Relaxed point defects in Nb3Ga2 (P4/mbm)

Each is one defect in a periodic cell, named by the atoms that it adds and removes. Nearby atoms may have rearranged, and its site needn't be the most stable one. Unless it was free, the lattice is the bulk crystal's, which may come from another functional.

Na in place of one Nb atom (Ga24NaNb35), relaxed in r2SCAN:
60
Lattice="6.9039 6.9039 0 -6.9039 6.9039 0 0 0 10.534" pbc="T T T"
Na 0 0 0
Ga 0.853 2.594 0
Nb -3.452 3.452 0
Nb 3.452 3.452 0
Ga -0.862 4.335 0
Ga 2.569 6.042 0
Ga -4.31 6.051 0
Nb 0 6.904 0
Ga -2.569 7.766 0
Ga 4.31 7.757 0
Ga 0.862 9.472 0
Ga -0.853 11.214 0
Nb -1.278 2.322 1.77
Nb 1.196 4.688 1.758
Nb 4.582 5.626 1.77
Nb -2.215 5.708 1.758
Nb 2.215 8.1 1.758
Nb -4.582 8.182 1.77
Nb -1.196 9.119 1.758
Nb 1.278 11.485 1.77
Nb 0 0 3.543
Ga 0.849 2.582 3.491
Nb -3.452 3.452 3.503
Nb 3.452 3.452 3.503
Ga -0.873 4.326 3.53
Ga 2.578 6.031 3.53
Ga -4.321 6.055 3.491
Nb 0 6.904 3.511
Ga -2.578 7.777 3.53
Ga 4.321 7.753 3.491
Ga 0.873 9.482 3.53
Ga -0.849 11.225 3.491
Nb -1.219 2.225 5.267
Nb 1.202 4.649 5.267
Nb -2.255 5.702 5.267
Nb 4.679 5.685 5.267
Nb -4.679 8.123 5.267
Nb 2.255 8.106 5.267
Nb -1.202 9.159 5.267
Nb 1.219 11.583 5.267
Nb 0 0 6.991
Ga 0.849 2.582 7.042
Nb -3.452 3.452 7.031
Nb 3.452 3.452 7.031
Ga -0.873 4.326 7.004
Ga 2.578 6.031 7.004
Ga -4.321 6.055 7.042
Nb 0 6.904 7.023
Ga -2.578 7.777 7.004
Ga 4.321 7.753 7.042
Ga 0.873 9.482 7.004
Ga -0.849 11.225 7.042
Nb -1.278 2.322 8.763
Nb 1.196 4.688 8.776
Nb 4.582 5.626 8.763
Nb -2.215 5.708 8.776
Nb 2.215 8.1 8.776
Nb -4.582 8.182 8.763
Nb -1.196 9.119 8.776
Nb 1.278 11.485 8.763

Na in place of one Ga atom (Ga23NaNb36), relaxed in r2SCAN:
60
Lattice="6.9039 6.9039 0 -6.9039 6.9039 0 0 0 10.534" pbc="T T T"
Ga 0.874 2.585 0.001
Nb -3.445 3.46 0.002
Ga -0.866 4.324 0.001
Ga -4.325 6.03 0.001
Na 2.579 6.028 0.002
Nb -6.894 6.909 0.002
Nb -0.05 6.916 0.001
Ga -2.595 7.759 0.001
Ga 4.338 7.788 0.002
Ga 0.863 9.482 0.002
Nb -3.438 10.303 0.001
Ga -0.872 11.218 0.001
Nb -1.187 2.263 1.766
Nb 1.145 4.596 1.793
Nb -2.241 5.683 1.756
Nb 4.787 5.736 1.792
Nb -4.671 8.113 1.756
Nb 2.286 8.236 1.792
Nb -1.21 9.144 1.754
Nb 1.206 11.56 1.762
Ga 2.597 6.047 3.411
Ga 0.872 2.579 3.542
Nb 3.453 3.458 3.509
Ga -0.871 4.323 3.542
Ga -4.317 6.037 3.506
Nb 0.008 6.903 3.509
Ga -2.585 7.77 3.499
Ga 4.33 7.78 3.531
Ga 0.857 9.49 3.545
Nb 3.446 10.35 3.508
Ga -0.864 11.211 3.545
Nb -0.004 13.8 3.509
Nb -1.208 2.242 5.269
Nb 1.255 4.705 5.269
Nb -2.25 5.71 5.268
Nb 4.624 5.689 5.269
Nb -4.644 8.104 5.268
Nb 2.239 8.074 5.268
Nb -1.228 9.126 5.268
Nb 1.223 11.577 5.268
Ga 0.872 2.579 6.995
Nb 3.453 3.458 7.028
Ga -0.872 4.323 6.995
Ga -4.318 6.037 7.031
Nb 0.008 6.903 7.028
Ga -2.585 7.769 7.038
Ga 4.33 7.78 7.006
Ga 0.857 9.49 6.992
Nb 3.446 10.35 7.028
Ga -0.864 11.211 6.992
Nb -0.004 13.8 7.028
Ga 2.597 6.047 7.126
Nb 1.145 4.596 8.744
Nb 4.786 5.736 8.745
Nb 2.285 8.236 8.745
Nb -1.187 2.263 8.771
Nb -2.241 5.682 8.781
Nb -4.672 8.113 8.781
Nb -1.21 9.144 8.783
Nb 1.206 11.56 8.775
